Relaxed surfaces of CdSr2S3 (P-3m1)

Miller indices refer to the conventional cell with roughly a = 4.1 Å, c = 9.9 Å. A slab's termination, or an adsorbate's site, needn't be the most stable one. Unless it was free, the lattice is the bulk crystal's, which may come from another functional.

A (01-12) slab (5 Cd, 15 S and 10 Sr atoms), relaxed in r2SCAN+rVV10:
30
Lattice="4.1392 0 0 0 12.2474 0 0 0 27.2764" pbc="T T F"
S 0 4.005 7.714
Sr 2.07 6.161 7.721
S 0 8.35 7.709
Sr 2.07 1.857 7.853
S 0 11.994 7.956
Cd 2.07 10.164 8.105
Cd 0 0.033 10.687
Sr 0 3.974 10.725
S 2.07 6.12 10.661
Sr 0 8.266 10.668
S 2.07 10.385 10.727
S 2.07 1.867 10.801
S 0 0.253 13.55
Cd 2.07 2.098 13.638
Sr 2.07 6.071 13.641
S 0 8.222 13.638
Sr 2.07 10.373 13.635
S 0 3.944 13.726
S 2.07 2.33 16.475
S 2.07 6.059 16.55
Sr 0 0.222 16.551
Cd 0 4.164 16.589
Sr 0 8.178 16.608
S 2.07 10.324 16.615
Cd 2.07 6.28 19.172
S 0 4.45 19.32
Sr 2.07 2.34 19.423
S 0 0.191 19.563
S 0 8.094 19.568
Sr 2.07 10.283 19.555

A (01-13) slab (10 Cd, 30 S and 20 Sr atoms), relaxed in r2SCAN+rVV10:
60
Lattice="8.2784 0 0 -2.0696 14.6372 0 0 0 27.559" pbc="T T F"
S -0.04 12.616 7.93
S 4.178 12.621 7.929
Cd 6.21 13.953 8.211
Sr 6.205 10.523 8.338
Sr 2.072 10.66 8.348
S 0.022 8.49 8.79
S 4.116 8.485 8.791
Sr 2.056 6.47 9.382
Sr 6.223 6.474 9.385
S 4.142 4.514 9.938
S -0.003 4.408 9.954
S 0.001 0.85 10.274
S 4.14 0.977 10.503
Cd 2.151 2.778 10.461
Cd 6.128 2.781 10.464
Sr 0.087 13.394 10.782
Sr 4.054 13.395 10.782
S 6.208 11.285 11.217
S 2.07 11.26 11.271
Sr -0.004 9.177 11.689
Sr 4.143 9.171 11.684
S 2.065 7.11 12.267
S 6.213 7.113 12.27
Cd 0.005 5.294 12.574
Cd 4.134 5.319 12.58
S 2.056 3.437 12.995
S 6.222 3.443 12.998
Sr -0.001 1.341 13.338
Sr 4.14 1.361 13.43
S 0 13.903 13.78
S 4.139 13.903 13.78
Sr 6.208 11.807 14.129
Sr 2.071 11.827 14.221
S 0.013 9.731 14.564
S 4.126 9.726 14.561
Cd 6.214 7.849 14.979
Cd 2.064 7.874 14.985
S 0.004 6.058 15.292
S 4.135 6.055 15.289
Sr 2.074 3.991 15.87
Sr 6.205 3.997 15.875
S -0.001 1.909 16.288
S 4.14 1.883 16.342
Sr -0.087 14.411 16.777
Sr 4.225 14.411 16.777
Cd -0.081 10.39 17.098
Cd 4.22 10.387 17.096
S 6.208 12.191 17.056
S 2.068 12.318 17.285
S 6.206 8.655 17.621
S 2.072 8.76 17.605
Sr 0.014 6.698 18.177
Sr 4.125 6.694 18.174
S 2.048 4.678 18.769
S 6.232 4.683 18.768
Sr -0.002 2.508 19.211
Sr 4.143 2.645 19.221
Cd 2.069 13.852 19.348
S 6.17 0.548 19.63
S 2.109 0.552 19.629

A (01-11) slab (10 Cd, 30 S and 20 Sr atoms), relaxed in r2SCAN+rVV10:
60
Lattice="8.2784 0 0 -2.0696 10.557 0 0 0 32.2584" pbc="T T F"
S 2.087 1.891 8.381
S 6.192 1.878 8.382
Cd 0.004 0.685 8.507
Sr 4.148 3.826 8.838
Sr -0.01 3.953 8.839
S 2.089 5.89 9.31
S 6.192 5.931 9.301
Sr 0.059 7.901 9.908
Sr 4.089 7.898 9.912
S 6.216 9.793 10.49
S 2.071 9.96 10.526
Cd 2.234 1.262 11.045
Cd 6.048 1.262 11.052
S -0.003 2.951 11.653
S 4.142 3.051 11.698
Sr 2.052 5.028 12.211
Sr 6.226 5.048 12.19
S 0 7.105 12.743
S 4.14 7.098 12.744
Sr 2.073 9.179 13.304
Sr 6.206 9.184 13.311
S 2.074 0.693 13.806
S 6.206 0.696 13.812
Cd 0.005 2.436 14.398
Cd 4.134 2.44 14.478
S 2.067 4.193 15.066
S 6.21 4.197 15.052
Sr 0.001 6.236 15.602
Sr 4.138 6.236 15.594
S 2.069 8.318 16.14
S 6.209 8.325 16.119
Sr -0.001 10.407 16.656
Sr 4.14 10.407 16.664
S 0.002 1.893 17.192
S 4.138 1.889 17.206
Cd 6.214 3.646 17.78
Cd 2.065 3.65 17.86
S 4.142 5.39 18.447
S -0.004 5.393 18.452
Sr 2.072 7.459 18.948
Sr 6.205 7.464 18.954
S 0 9.538 19.516
S 4.138 9.545 19.515
Sr 0.018 1.057 20.047
Sr 4.122 1.038 20.068
S 6.206 3.035 20.56
S 2.073 3.135 20.605
Cd -0.165 4.824 21.213
Cd 4.3 4.824 21.207
S 6.207 6.683 21.733
S 2.063 6.85 21.769
Sr 4.19 8.745 22.346
Sr -0.059 8.742 22.351
S -0.02 0.196 22.948
S 4.156 0.155 22.957
Sr 2.08 2.133 23.42
Sr 6.2 2.26 23.42
Cd 2.066 5.4 23.751
S -0.017 4.195 23.878
S 4.156 4.208 23.877
